Relaxed structures from a DFT study of interstitial C at the coincidence interface of Si-terminated CoSi2(111) with bcc Ta(110)

They can include metastable forms and reference structures, such as a clean host or a free molecule. Learned potentials proposed many of the starting structures, and made any amorphous part.

A periodic cell (CCo40Si80Ta64), relaxed in r2SCAN with the first 46 atoms held:
185
Lattice="-7.5171 6.51 0 -11.2757 -6.51 0 -0.9638 0.3663 21.6601" pbc="T T T"
Co -14.222 -3.535 0.444
Co -8.584 -0.28 0.444
Si -12.315 -4.67 0.644
Si -6.677 -1.415 0.644
Si -8.768 -4.629 0.677
Si -3.13 -1.374 0.677
Si -12.531 1.862 0.696
Si -6.893 5.117 0.696
Si -10.67 -1.389 0.8
Si -14.338 -1.29 0.833
Si -5.032 1.866 0.8
Si -8.7 1.965 0.833
Ta -9.664 -2.753 18.799
Ta -4.026 0.502 18.799
Ta -12.078 1.443 18.819
Ta -6.44 4.698 18.819
Ta -12.563 -4.245 18.931
Ta -6.924 -0.99 18.931
Ta -17.401 0.978 18.903
Ta -14.606 2.638 18.903
Ta -11.763 4.233 18.903
Ta -8.968 5.893 18.903
Ta -15.198 -3.142 18.991
Ta -12.2 -1.425 18.959
Ta -14.822 -0.315 18.952
Ta -9.559 0.113 18.991
Ta -6.562 1.83 18.959
Ta -9.183 2.94 18.952
Si -11.538 -5.493 20.914
Si -13.61 -2.161 20.919
Si -5.9 -2.238 20.914
Si -7.972 1.094 20.919
Si -15.421 1.192 20.938
Si -9.783 4.447 20.938
Si -9.727 -1.806 21.067
Si -11.273 0.977 21.098
Si -4.089 1.449 21.067
Si -5.635 4.232 21.098
Co -11.519 -3.186 21.329
Co -5.881 0.069 21.329
Co -7.893 -3.146 21.434
Co -13.409 0.112 21.387
Co -2.255 0.109 21.434
Co -7.771 3.367 21.387
Co -17.198 -0.037 21.517
Co -11.56 3.218 21.517
Si -10.674 -3.483 2.179
Si -6.951 -3.489 2.168
Si -16.328 -0.255 2.222
Si -12.577 -0.223 2.23
Si -5.031 -0.229 2.183
Si -1.31 -0.236 2.168
Si -10.686 3.002 2.221
Si -6.933 3.033 2.228
Si -14.584 -3.423 2.569
Si -8.946 -0.171 2.568
Co -8.836 -4.571 2.938
Co -12.614 -4.511 2.863
Co -6.976 -1.256 2.863
Co -3.19 -1.317 2.946
Co -12.608 1.945 2.954
Co -6.969 5.197 2.96
Co -14.464 -1.255 3.117
Co -10.783 -1.342 3.065
Co -5.139 1.915 3.064
Co -8.818 2.003 3.11
Si -10.732 -5.651 3.71
Si -8.826 -2.413 3.749
Si -5.093 -2.394 3.707
Si -3.186 0.844 3.756
Si -14.477 0.907 3.801
Si -10.762 0.903 3.834
Si -8.831 4.155 3.825
Si -12.615 -2.381 3.891
Si -6.971 0.876 3.883
Si -5.127 4.156 3.857
Si -12.597 -4.555 5.209
Si -8.828 -4.574 5.244
Si -6.967 -1.297 5.211
Si -10.751 -1.267 5.348
Si -3.172 -1.323 5.254
Si -12.625 1.936 5.28
Si -5.105 1.994 5.347
Si -6.989 5.19 5.29
Si -14.492 -1.285 5.401
Si -8.833 1.982 5.391
Co -10.754 -5.676 6.001
Co -5.118 -2.419 5.996
Co -8.801 -2.345 6.027
Co -3.15 0.919 6.038
Co -14.504 0.896 6.119
Co -10.73 0.909 6.126
Co -12.606 -2.431 6.232
Co -6.952 0.838 6.218
Co -8.85 4.146 6.159
Co -5.115 4.152 6.169
Si -4.986 -0.245 6.529
Si -10.637 -3.504 6.561
Si -14.548 -3.454 6.924
Si -7.009 -3.456 6.869
Si -16.407 -0.165 6.891
Si -12.625 -0.182 6.859
Si -8.893 -0.198 6.899
Si -1.361 -0.201 6.89
Si -10.769 3.089 6.884
Si -6.991 3.065 6.945
Si -10.878 -5.627 8.289
Si -5.239 -2.413 8.284
Si -8.913 -2.31 8.291
Si -3.268 0.954 8.307
Si -14.586 0.983 8.381
Si -10.794 0.974 8.391
Si -7.234 0.988 8.436
Si -8.925 4.208 8.424
Si -5.174 4.211 8.438
Si -12.927 -2.252 8.461
Co -11.021 -3.378 8.693
Co -5.332 -0.169 8.657
Co -12.663 -0.1 9.151
Co -16.498 -0.008 9.268
Co -10.858 3.229 9.275
Co -14.682 -3.407 9.423
Co -7.153 -3.428 9.373
Co -1.485 -0.18 9.391
Co -8.975 -0.148 9.368
Co -7.013 3.068 9.354
Si -10.821 -1.416 9.584
Si -9.312 -4.262 9.736
Si -3.614 -1.048 9.666
Si -5.186 1.715 9.712
Si -6.915 -1.161 9.826
Si -12.658 1.98 9.836
Si -7.001 5.253 9.82
Si -12.587 -4.415 9.87
Si -14.602 -1.065 9.866
Si -9.018 2.133 9.856
Ta -11.059 -3.333 11.796
Ta -8.267 -1.967 11.794
Ta -10.548 -0.436 11.843
Ta -5.342 -0.225 11.788
Ta -18.866 0.25 11.812
Ta -7.922 0.936 11.814
Ta -2.732 1.231 11.794
Ta -13.246 3.463 11.827
Ta -13.98 -2.565 11.885
Ta -16.353 -1.022 11.856
Ta -13.338 0.368 11.856
Ta -10.681 2.275 11.883
Ta -7.844 3.827 11.86
Ta -15.936 1.711 11.964
Ta -5.319 2.647 11.984
Ta -10.347 4.996 11.957
C -12.257 -1.537 12.054
Ta -12.528 -4.334 14.212
Ta -9.65 -2.688 14.211
Ta -12.249 -1.487 14.216
Ta -6.844 -1.07 14.202
Ta -4.058 0.547 14.233
Ta -17.442 0.983 14.205
Ta -12.015 1.359 14.238
Ta -14.592 2.595 14.225
Ta -11.811 4.206 14.233
Ta -8.972 5.873 14.242
Ta -15.141 -3.126 14.338
Ta -14.875 -0.27 14.255
Ta -9.385 0.178 14.276
Ta -6.662 1.771 14.262
Ta -9.218 3.015 14.259
Ta -6.425 4.64 14.252
Ta -11.111 -3.497 16.533
Ta -5.478 -0.265 16.536
Ta -18.835 0.179 16.535
Ta -16.018 1.789 16.532
Ta -13.209 3.413 16.54
Ta -13.687 -2.289 16.618
Ta -8.263 -1.872 16.55
Ta -16.256 -1.053 16.579
Ta -10.85 -0.655 16.584
Ta -13.446 0.537 16.553
Ta -8.041 0.972 16.603
Ta -2.624 1.38 16.557
Ta -10.617 2.202 16.57
Ta -5.24 2.592 16.585
Ta -7.824 3.818 16.556
Ta -10.389 5.047 16.553

A periodic cell (CCo40Si80Ta64), relaxed in r2SCAN with the first 46 atoms held:
185
Lattice="-7.5171 6.51 0 -11.2757 -6.51 0 -0.9638 0.3663 21.6601" pbc="T T T"
Co -14.222 -3.535 0.444
Co -8.584 -0.28 0.444
Si -12.315 -4.67 0.644
Si -6.677 -1.415 0.644
Si -8.768 -4.629 0.677
Si -3.13 -1.374 0.677
Si -12.531 1.862 0.696
Si -6.893 5.117 0.696
Si -10.67 -1.389 0.8
Si -14.338 -1.29 0.833
Si -5.032 1.866 0.8
Si -8.7 1.965 0.833
Ta -9.664 -2.753 18.799
Ta -4.026 0.502 18.799
Ta -12.078 1.443 18.819
Ta -6.44 4.698 18.819
Ta -12.563 -4.245 18.931
Ta -6.924 -0.99 18.931
Ta -17.401 0.978 18.903
Ta -14.606 2.638 18.903
Ta -11.763 4.233 18.903
Ta -8.968 5.893 18.903
Ta -15.198 -3.142 18.991
Ta -12.2 -1.425 18.959
Ta -14.822 -0.315 18.952
Ta -9.559 0.113 18.991
Ta -6.562 1.83 18.959
Ta -9.183 2.94 18.952
Si -11.538 -5.493 20.914
Si -13.61 -2.161 20.919
Si -5.9 -2.238 20.914
Si -7.972 1.094 20.919
Si -15.421 1.192 20.938
Si -9.783 4.447 20.938
Si -9.727 -1.806 21.067
Si -11.273 0.977 21.098
Si -4.089 1.449 21.067
Si -5.635 4.232 21.098
Co -11.519 -3.186 21.329
Co -5.881 0.069 21.329
Co -7.893 -3.146 21.434
Co -13.409 0.112 21.387
Co -2.255 0.109 21.434
Co -7.771 3.367 21.387
Co -17.198 -0.037 21.517
Co -11.56 3.218 21.517
Si -10.678 -3.479 2.181
Si -6.956 -3.484 2.169
Si -16.333 -0.25 2.222
Si -12.583 -0.219 2.23
Si -5.04 -0.224 2.181
Si -1.318 -0.229 2.167
Si -10.695 3.006 2.224
Si -6.946 3.036 2.229
Si -14.601 -3.416 2.567
Si -8.961 -0.164 2.568
Co -8.837 -4.566 2.942
Co -12.628 -4.499 2.859
Co -3.197 -1.307 2.946
Co -6.987 -1.246 2.861
Co -12.615 1.947 2.958
Co -6.977 5.202 2.954
Co -10.794 -1.339 3.069
Co -14.472 -1.249 3.12
Co -5.156 1.917 3.064
Co -8.834 2.004 3.119
Si -10.742 -5.643 3.695
Si -5.102 -2.388 3.698
Si -8.836 -2.405 3.752
Si -14.481 0.909 3.821
Si -3.2 0.854 3.756
Si -8.841 4.162 3.821
Si -12.627 -2.369 3.906
Si -10.775 0.905 3.858
Si -6.988 0.884 3.899
Si -5.139 4.162 3.854
Si -8.83 -4.565 5.249
Si -12.619 -4.54 5.205
Si -6.98 -1.287 5.212
Si -3.185 -1.304 5.252
Si -12.641 1.94 5.29
Si -5.138 2.003 5.345
Si -7 5.2 5.282
Si -14.5 -1.271 5.404
Si -10.772 -1.26 5.353
Si -8.864 1.985 5.403
Co -10.774 -5.662 5.973
Co -5.125 -2.407 5.98
Co -8.816 -2.326 6.032
Co -3.183 0.951 6.041
Co -14.509 0.901 6.152
Co -10.765 0.899 6.165
Co -8.862 4.161 6.151
Co -5.128 4.159 6.158
Co -12.621 -2.415 6.264
Co -6.981 0.849 6.253
Si -10.646 -3.498 6.544
Si -5.006 -0.239 6.534
Si -14.571 -3.419 6.937
Si -7.019 -3.436 6.867
Si -16.433 -0.154 6.876
Si -12.653 -0.175 6.945
Si -8.921 -0.188 6.923
Si -1.391 -0.176 6.861
Si -10.782 3.095 6.871
Si -7.005 3.085 6.946
Si -10.913 -5.604 8.254
Si -5.243 -2.364 8.258
Si -8.94 -2.278 8.301
Si -3.307 1.002 8.309
Si -14.611 0.991 8.415
Si -10.822 0.956 8.43
Si -8.952 4.248 8.405
Si -5.197 4.243 8.423
Si -12.945 -2.238 8.488
Si -7.276 1.012 8.468
Co -11.026 -3.377 8.671
Co -5.372 -0.127 8.662
Co -16.561 -0.024 9.22
Co -10.849 3.248 9.237
Co -7.147 -3.391 9.335
Co -12.683 -0.137 9.342
Co -9.037 -0.13 9.435
Co -1.558 -0.106 9.351
Co -7 3.119 9.367
Co -14.715 -3.288 9.527
Si -9.283 -4.264 9.683
Si -10.857 -1.486 9.701
Si -3.646 -1.026 9.659
Si -5.192 1.759 9.7
Si -6.95 -1.14 9.833
Si -12.658 2.06 9.761
Si -8.999 2.171 9.844
Si -7.14 5.313 9.764
Si -12.61 -4.359 9.867
Si -14.685 -0.953 9.944
Ta -16.626 -1.294 11.739
Ta -10.975 -3.461 11.786
Ta -8.295 -1.989 11.797
Ta -5.34 -0.211 11.776
Ta -18.95 0.261 11.814
Ta -7.97 0.863 11.828
Ta -2.702 1.367 11.836
Ta -13.196 3.524 11.803
Ta -13.614 -2.288 11.875
C -14.813 -0.371 11.94
Ta -13.094 0.701 11.902
Ta -15.911 1.563 11.884
Ta -10.589 2.227 11.89
Ta -7.875 3.737 11.874
Ta -10.342 5.038 11.942
Ta -10.715 -0.639 11.99
Ta -5.237 2.537 12.02
Ta -12.486 -4.312 14.188
Ta -9.65 -2.73 14.204
Ta -12.224 -1.478 14.248
Ta -6.845 -1.092 14.204
Ta -14.854 -0.301 14.162
Ta -4.034 0.559 14.238
Ta -17.446 0.94 14.191
Ta -14.579 2.587 14.207
Ta -11.788 4.23 14.236
Ta -8.975 5.871 14.245
Ta -15.08 -3.116 14.269
Ta -9.387 0.134 14.279
Ta -11.966 1.388 14.314
Ta -6.654 1.74 14.267
Ta -9.209 2.995 14.273
Ta -6.435 4.595 14.258
Ta -11.103 -3.513 16.522
Ta -8.258 -1.894 16.54
Ta -5.471 -0.26 16.541
Ta -18.827 0.166 16.533
Ta -16.013 1.773 16.521
Ta -13.201 3.414 16.542
Ta -10.383 5.06 16.548
Ta -13.678 -2.282 16.585
Ta -16.252 -1.062 16.559
Ta -10.855 -0.667 16.579
Ta -13.454 0.542 16.554
Ta -8.039 0.952 16.604
Ta -2.61 1.391 16.554
Ta -10.605 2.203 16.584
Ta -5.221 2.591 16.578
Ta -7.816 3.802 16.564

A slab (CCo40Si80Ta64), relaxed in r2SCAN with the first 46 atoms held:
185
Lattice="-7.5171 6.51 0 -11.2757 -6.51 0 0 0 32.52" pbc="T T F"
Ta -9.664 -2.753 13.342
Ta -4.026 0.502 13.342
Ta -9.884 -5.532 13.446
Ta -7.089 -3.872 13.446
Ta -4.246 -2.277 13.446
Ta -1.451 -0.617 13.446
Ta -12.078 1.443 13.362
Ta -6.44 4.698 13.362
Ta -12.563 -4.245 13.474
Ta -12.2 -1.425 13.501
Ta -6.924 -0.99 13.474
Ta -14.822 -0.315 13.495
Ta -9.559 0.113 13.534
Ta -6.562 1.83 13.501
Ta -9.183 2.94 13.495
Ta -3.922 3.368 13.534
Si -11.538 -5.493 15.456
Si -13.61 -2.161 15.462
Si -5.9 -2.238 15.456
Si -7.972 1.094 15.462
Si -15.421 1.192 15.481
Si -9.783 4.447 15.481
Si -9.727 -1.806 15.61
Si -11.273 0.977 15.641
Si -4.089 1.449 15.61
Si -5.635 4.232 15.641
Co -11.519 -3.186 15.871
Co -13.409 0.112 15.93
Co -5.881 0.069 15.871
Co -7.771 3.367 15.93
Co -7.893 -3.146 15.977
Co -2.255 0.109 15.977
Co -17.198 -0.037 16.06
Co -11.56 3.218 16.06
Co -9.548 0.086 16.647
Co -3.91 3.341 16.647
Si -13.279 -4.304 16.847
Si -7.641 -1.049 16.847
Si -9.732 -4.263 16.88
Si -4.094 -1.008 16.88
Si -13.495 2.228 16.899
Si -7.856 5.483 16.899
Si -11.634 -1.023 17.003
Si -15.302 -0.924 17.036
Si -5.996 2.232 17.003
Si -9.663 2.331 17.036
C -6.859 -1.052 6.178
Ta -8.627 -2.068 6.401
Ta -5.094 -0.032 6.406
Ta -11.314 -6.397 6.511
Ta -8.526 -4.82 6.482
Ta -11.176 -3.536 6.491
Ta -5.765 -2.958 6.483
Ta -13.69 -2.216 6.521
Ta -2.754 -1.516 6.466
Ta -16.26 -1.053 6.518
Ta -10.968 -0.598 6.476
Ta -13.45 0.584 6.482
Ta -7.954 0.853 6.492
Ta -2.548 1.446 6.492
Ta -10.616 2.196 6.457
Ta -5.192 2.715 6.491
Ta -7.784 3.815 6.482
Ta -6.863 -1.054 8.637
Ta -7.125 -3.889 8.724
Ta -4.256 -2.254 8.709
Ta -9.465 0.146 8.729
Ta -12.036 1.415 8.723
Ta -6.598 1.784 8.741
Ta -9.201 2.981 8.727
Ta -9.924 -5.552 8.791
Ta -12.504 -4.305 8.801
Ta -15.076 -3.059 8.813
Ta -9.755 -2.709 8.81
Ta -12.289 -1.434 8.802
Ta -1.438 -0.673 8.781
Ta -14.851 -0.227 8.796
Ta -3.975 0.612 8.813
Ta -6.392 4.625 8.792
Ta -5.683 -3.064 11.05
Ta -11.316 -6.356 11.096
Ta -8.496 -4.704 11.085
Ta -11.115 -3.494 11.098
Ta -8.256 -1.857 11.071
Ta -2.872 -1.469 11.082
Ta -16.248 -1.047 11.12
Ta -10.857 -0.637 11.106
Ta -5.483 -0.25 11.062
Ta -13.441 0.581 11.089
Ta -8.043 0.961 11.102
Ta -2.624 1.386 11.109
Ta -10.611 2.207 11.083
Ta -5.232 2.602 11.112
Ta -7.824 3.793 11.089
Ta -13.688 -2.261 11.153
Si -11.634 -3.127 18.397
Si -7.905 -3.132 18.38
Si -17.287 0.114 18.428
Si -13.526 0.142 18.441
Si -5.996 0.129 18.397
Si -2.267 0.123 18.38
Si -11.649 3.369 18.428
Si -7.888 3.397 18.442
Si -9.878 0.184 18.775
Si -4.239 3.439 18.775
Co -13.563 -4.179 19.085
Co -9.791 -4.213 19.146
Co -4.154 -0.958 19.145
Co -7.926 -0.924 19.085
Co -13.559 2.315 19.165
Co -7.921 5.57 19.165
Co -11.721 -0.984 19.259
Co -15.414 -0.888 19.298
Co -6.083 2.271 19.259
Co -9.777 2.367 19.299
Si -11.684 -5.281 19.945
Si -6.047 -2.026 19.945
Si -9.784 -2.066 19.981
Si -13.557 -2.043 20.047
Si -7.919 1.212 20.047
Si -4.146 1.19 19.981
Si -15.432 1.272 19.995
Si -11.714 1.25 20.028
Si -9.795 4.528 19.995
Si -6.076 4.506 20.028
Si -13.555 -4.199 21.477
Si -9.797 -4.195 21.49
Si -7.917 -0.944 21.477
Si -4.159 -0.94 21.49
Si -13.565 2.318 21.512
Si -7.927 5.573 21.512
Si -11.692 -0.952 21.566
Si -15.444 -0.937 21.591
Si -9.806 2.318 21.591
Si -6.054 2.303 21.566
Co -11.684 -5.271 22.237
Co -6.046 -2.016 22.237
Co -13.568 -2.048 22.318
Co -9.788 -2.027 22.265
Co -15.443 1.243 22.288
Co -11.693 1.223 22.306
Co -7.93 1.207 22.317
Co -4.15 1.228 22.265
Co -9.805 4.499 22.288
Co -6.055 4.479 22.305
Si -11.67 -3.113 23.066
Si -7.918 -3.1 23.062
Si -13.57 0.138 23.081
Si -9.811 0.132 23.093
Si -6.032 0.142 23.066
Si -17.333 0.154 23.062
Si -2.28 0.155 23.062
Si -11.695 3.409 23.062
Si -7.933 3.393 23.08
Si -4.174 3.387 23.093
Si -11.68 -5.277 24.561
Si -13.568 -2.034 24.612
Si -9.799 -2.026 24.577
Si -6.043 -2.022 24.561
Si -15.441 1.233 24.594
Si -11.688 1.228 24.606
Si -7.931 1.221 24.612
Si -4.161 1.229 24.577
Si -9.803 4.488 24.594
Si -6.05 4.483 24.606
Co -7.917 -3.104 25.347
Co -17.324 0.152 25.349
Co -2.279 0.151 25.347
Co -11.686 3.407 25.349
Co -11.677 -3.115 25.352
Co -13.57 0.143 25.366
Co -9.814 0.137 25.381
Co -6.04 0.14 25.352
Co -7.932 3.398 25.365
Co -4.176 3.392 25.381
Si -13.562 -4.196 26.026
Si -9.8 -4.189 26.008
Si -15.451 -0.943 26.02
Si -11.691 -0.95 26.02
Si -7.924 -0.941 26.026
Si -4.162 -0.934 26.008
Si -13.562 2.319 26.011
Si -9.814 2.312 26.02
Si -6.053 2.305 26.02
Si -7.924 5.574 26.011

A slab (CCo40Si80Ta64), relaxed in r2SCAN with the first 46 atoms held:
185
Lattice="-7.5171 6.51 0 -11.2757 -6.51 0 0 0 32.52" pbc="T T F"
Ta -9.664 -2.753 13.342
Ta -4.026 0.502 13.342
Ta -9.884 -5.532 13.446
Ta -7.089 -3.872 13.446
Ta -4.246 -2.277 13.446
Ta -1.451 -0.617 13.446
Ta -12.078 1.443 13.362
Ta -6.44 4.698 13.362
Ta -12.563 -4.245 13.474
Ta -12.2 -1.425 13.501
Ta -6.924 -0.99 13.474
Ta -14.822 -0.315 13.495
Ta -9.559 0.113 13.534
Ta -6.562 1.83 13.501
Ta -9.183 2.94 13.495
Ta -3.922 3.368 13.534
Si -11.538 -5.493 15.456
Si -13.61 -2.161 15.462
Si -5.9 -2.238 15.456
Si -7.972 1.094 15.462
Si -15.421 1.192 15.481
Si -9.783 4.447 15.481
Si -9.727 -1.806 15.61
Si -11.273 0.977 15.641
Si -4.089 1.449 15.61
Si -5.635 4.232 15.641
Co -11.519 -3.186 15.871
Co -13.409 0.112 15.93
Co -5.881 0.069 15.871
Co -7.771 3.367 15.93
Co -7.893 -3.146 15.977
Co -2.255 0.109 15.977
Co -17.198 -0.037 16.06
Co -11.56 3.218 16.06
Co -9.548 0.086 16.647
Co -3.91 3.341 16.647
Si -13.279 -4.304 16.847
Si -7.641 -1.049 16.847
Si -9.732 -4.263 16.88
Si -4.094 -1.008 16.88
Si -13.495 2.228 16.899
Si -7.856 5.483 16.899
Si -11.634 -1.023 17.003
Si -15.302 -0.924 17.036
Si -5.996 2.232 17.003
Si -9.663 2.331 17.036
Ta -11.328 -6.341 6.5
Ta -8.504 -4.713 6.5
Ta -11.089 -3.485 6.502
Ta -5.69 -3.086 6.5
Ta -13.674 -2.271 6.51
Ta -8.273 -1.863 6.5
Ta -2.866 -1.458 6.5
Ta -16.259 -1.054 6.503
Ta -10.856 -0.642 6.51
Ta -5.451 -0.23 6.502
Ta -13.435 0.574 6.503
Ta -8.036 0.984 6.511
Ta -2.635 1.392 6.5
Ta -10.621 2.201 6.504
Ta -5.218 2.613 6.509
Ta -7.797 3.829 6.503
Ta -9.916 -5.527 8.751
Ta -12.503 -4.304 8.758
Ta -7.096 -3.9 8.752
Ta -15.084 -3.085 8.772
Ta -9.684 -2.675 8.755
Ta -4.278 -2.272 8.752
Ta -12.268 -1.459 8.771
Ta -6.865 -1.049 8.758
Ta -1.458 -0.645 8.752
Ta -14.851 -0.242 8.763
Ta -9.447 0.171 8.773
Ta -4.046 0.58 8.755
Ta -12.029 1.385 8.759
Ta -6.63 1.796 8.771
Ta -9.213 3.013 8.763
Ta -6.391 4.64 8.759
Ta -11.318 -6.34 11.081
Ta -8.505 -4.711 11.08
Ta -11.114 -3.497 11.081
Ta -5.681 -3.085 11.082
Ta -13.685 -2.275 11.135
Ta -8.262 -1.864 11.09
Ta -2.867 -1.456 11.08
Ta -16.25 -1.046 11.1
Ta -10.862 -0.647 11.106
Ta -5.477 -0.242 11.081
Ta -13.452 0.56 11.088
Ta -8.047 0.981 11.136
Ta -2.624 1.391 11.09
Ta -10.612 2.209 11.1
Ta -5.224 2.608 11.105
Ta -7.814 3.814 11.088
Si -11.636 -3.123 18.396
Si -7.903 -3.133 18.382
Si -17.295 0.12 18.425
Si -13.529 0.148 18.444
Si -6.005 0.126 18.401
Si -2.28 0.123 18.38
Si -11.653 3.366 18.433
Si -7.894 3.395 18.44
Si -9.882 0.186 18.779
Si -4.256 3.445 18.773
Co -13.575 -4.171 19.071
Co -9.792 -4.209 19.146
Co -7.935 -0.924 19.086
Co -4.164 -0.962 19.151
Co -13.558 2.315 19.181
Co -7.93 5.57 19.155
Co -11.722 -0.98 19.257
Co -15.425 -0.875 19.295
Co -6.094 2.269 19.261
Co -9.779 2.363 19.303
Si -11.693 -5.279 19.922
Si -9.791 -2.063 19.996
Si -13.566 -2.034 20.024
Si -6.054 -2.025 19.974
Si -4.156 1.191 19.976
Si -15.435 1.278 20.026
Si -9.8 4.527 19.99
Si -6.085 4.51 20.021
Si -11.714 1.25 20.054
Si -7.923 1.208 20.073
Si -13.57 -4.191 21.454
Si -9.81 -4.193 21.484
Si -7.923 -0.955 21.475
Si -4.167 -0.943 21.495
Si -13.554 2.318 21.535
Si -7.939 5.563 21.498
Si -11.7 -0.952 21.557
Si -15.469 -0.894 21.588
Si -9.796 2.299 21.598
Si -6.063 2.298 21.564
Co -11.7 -5.282 22.203
Co -13.598 -2.022 22.282
Co -9.799 -2.027 22.289
Co -6.061 -2.011 22.284
Co -11.673 1.207 22.345
Co -4.147 1.235 22.254
Co -15.453 1.288 22.331
Co -9.811 4.479 22.281
Co -6.071 4.484 22.294
Co -7.93 1.176 22.356
Si -11.745 -3.139 23.003
Si -2.284 0.139 23.048
Si -7.928 -3.075 23.124
Si -9.802 0.122 23.147
Si -17.344 0.166 23.055
Si -13.585 0.155 23.087
Si -6.008 0.153 23.087
Si -11.694 3.398 23.072
Si -7.932 3.382 23.079
Si -4.189 3.404 23.075
Si -11.699 -5.292 24.51
Si -9.965 -2.112 24.512
Si -4.085 1.275 24.547
Si -13.604 -2.004 24.559
Si -6.017 -1.998 24.591
Si -7.886 1.209 24.633
Si -15.475 1.312 24.646
Si -9.786 4.47 24.579
Si -6.06 4.503 24.586
Si -11.653 1.182 24.658
Co -11.77 -3.145 25.293
Co -2.247 0.137 25.349
Co -17.341 0.158 25.344
Co -13.602 0.177 25.367
Co -5.886 0.224 25.38
Co -11.687 3.387 25.353
Co -7.927 3.369 25.37
Co -4.165 3.436 25.379
Co -7.994 -2.974 25.5
Co -9.76 0.022 25.522
Si -13.601 -4.212 26.046
Si -9.925 -4.23 26.032
C -8.971 -1.525 26.027
Si -11.808 -1 26.041
Si -4.069 -0.965 25.987
Si -15.473 -0.917 26.023
Si -13.58 2.339 26.001
Si -9.809 2.301 26.007
Si -6.012 2.391 25.999
Si -7.915 5.549 26.02
Si -7.434 -0.726 26.411
